Relaxed crystal structures

LuNi4Si (Cmmm), relaxed in r2SCAN:
{"group": "Cmmm", "cell": {"a": 4.958, "b": 8.025, "c": 3.904}, "sites": [["Lu", "2a", 0, 0, 0], ["Ni", "4f", 0.25, 0.25, 0.5], ["Ni", "4i", 0, 0.3407, 0], ["Si", "2c", 0.5, 0, 0.5]]}

ScNi4Ge (Cmmm), relaxed in r2SCAN:
{"group": "Cmmm", "cell": {"a": 4.849, "b": 8.075, "c": 3.967}, "sites": [["Sc", "2a", 0, 0, 0], ["Ni", "4f", 0.25, 0.25, 0.5], ["Ni", "4i", 0, 0.3324, 0], ["Ge", "2c", 0.5, 0, 0.5]]}

LaNi4Si (Cmmm), relaxed in PBEsol:
{"group": "Cmmm", "cell": {"a": 5.159, "b": 8.172, "c": 3.943}, "sites": [["La", "2a", 0, 0, 0], ["Ni", "4f", 0.25, 0.25, 0.5], ["Ni", "4i", 0, 0.3407, 0], ["Si", "2c", 0.5, 0, 0.5]]}

ScNi4Ge (Cccm), relaxed in r2SCAN:
{"group": "Cccm", "cell": {"a": 4.696, "b": 8.313, "c": 7.966}, "sites": [["Sc", "4a", 0, 0, 0.25], ["Ni", "8h", 0, 0.3337, 0.25], ["Ni", "4d", 0, 0.5, 0], ["Ni", "4f", 0.25, 0.75, 0], ["Ge", "4e", 0.25, 0.25, 0]]}

YNi4Ge (Cccm), relaxed in r2SCAN:
{"group": "Cccm", "cell": {"a": 4.824, "b": 8.573, "c": 7.969}, "sites": [["Y", "4a", 0, 0, 0.25], ["Ni", "8h", 0, 0.3326, 0.25], ["Ni", "4d", 0, 0.5, 0], ["Ni", "4f", 0.25, 0.75, 0], ["Ge", "4e", 0.25, 0.25, 0]]}

GdNi4Si (Cmmm), relaxed in PBEsol:
{"group": "Cmmm", "cell": {"a": 5.013, "b": 8.099, "c": 3.909}, "sites": [["Gd", "2a", 0, 0, 0], ["Ni", "4f", 0.25, 0.25, 0.5], ["Ni", "4i", 0, 0.3405, 0], ["Si", "2c", 0.5, 0, 0.5]]}

YbNi4Si (Cmmm), relaxed in PBEsol:
{"group": "Cmmm", "cell": {"a": 4.98, "b": 8.094, "c": 3.87}, "sites": [["Yb", "2a", 0, 0, 0], ["Ni", "4f", 0.25, 0.25, 0.5], ["Ni", "4i", 0, 0.341, 0], ["Si", "2c", 0.5, 0, 0.5]]}

ScNi4Sn (F-43m), relaxed in PBEsol:
{"group": "F-43m", "cell": {"a": 6.808}, "sites": [["Sc", "4a", 0, 0, 0], ["Sn", "4c", 0.25, 0.25, 0.25], ["Ni", "16e", 0.625, 0.625, 0.625]]}
